Relaxed point defects in Na2CdGe2Se6 (Cc)

Each is one defect in a periodic cell, named by the atoms that it adds and removes. Nearby atoms may have rearranged, and its site needn't be the most stable one. Unless it was free, the lattice is the bulk crystal's, which may come from another functional.

One interstitial Cl atom (Cd6ClGe12Na12Se36, net moment 1 μB), relaxed in r2SCAN+rVV10 with the lattice free:
67
Lattice="0.0206 -13.2077 -0.035 11.434 19.7925 0.0039 5.7278 0.0221 11.9804" pbc="T T T"
Ge 4.101 -1.879 0.136
Ge 8.064 4.659 0.103
Ge 11.532 11.499 0.196
Cl 3.645 4.228 0.448
Se 2.878 0.069 0.848
Se 10.095 13.311 0.817
Se 6.785 6.557 0.864
Na 8.146 9.191 1.534
Se 5.932 -2.093 1.561
Se 9.859 4.453 1.564
Na 11.983 15.691 1.587
Na 4.898 2.4 1.819
Se 1.611 -8.156 1.989
Ge 2.245 -0.341 3.137
Se 4.059 -5.91 3.201
Ge 6.108 6.248 3.154
Se 11.599 7.249 3.243
Ge 9.697 12.894 3.165
Se 7.7 0.79 3.392
Cd 4.556 -3.338 3.468
Cd 8.452 3.315 3.495
Cd 11.951 9.795 3.587
Se 2.039 -2.545 3.775
Se 9.456 10.684 3.795
Se 5.964 4.106 3.968
Se 11.653 14.01 4.115
Se 4.098 0.817 4.193
Se 7.941 7.498 4.154
Se 5.719 -2.879 5.802
Se 9.608 3.73 5.83
Se 13.344 10.336 5.786
Na 2.906 -6.687 5.965
Na 10.481 6.506 6.024
Ge 3.193 -11.376 6.117
Ge 7.029 -4.783 6.118
Na 6.657 -0.125 6.08
Ge 10.83 1.77 6.117
Se 5.743 -6.689 6.836
Se 9.54 -0.164 6.769
Se 13.325 6.526 6.815
Na 7.248 3.95 7.538
Se 4.984 2.047 7.593
Se 8.803 8.646 7.616
Na 11.097 10.509 7.64
Se 12.6 15.16 7.618
Na 14.819 17.108 7.568
Ge 8.891 0.237 9.039
Ge 5.112 -6.319 9.127
Ge 12.764 6.854 9.125
Se 6.821 -0.796 9.225
Se 10.71 5.793 9.204
Se 14.495 12.375 9.176
Cd 7.384 -3.353 9.455
Cd 11.203 3.223 9.511
Cd 15.071 9.829 9.49
Se 8.691 2.415 9.694
Se 4.868 -4.127 9.77
Se 12.552 9.037 9.833
Se 10.729 -0.969 10.084
Se 14.666 5.694 10.093
Se 6.945 -7.458 10.226
Se 12.622 2.715 11.687
Na 13.159 13.075 11.741
Se 8.554 -3.78 11.801
Se 16.245 9.454 11.843
Na 9.763 6.802 11.855
Na 5.778 0.077 11.964
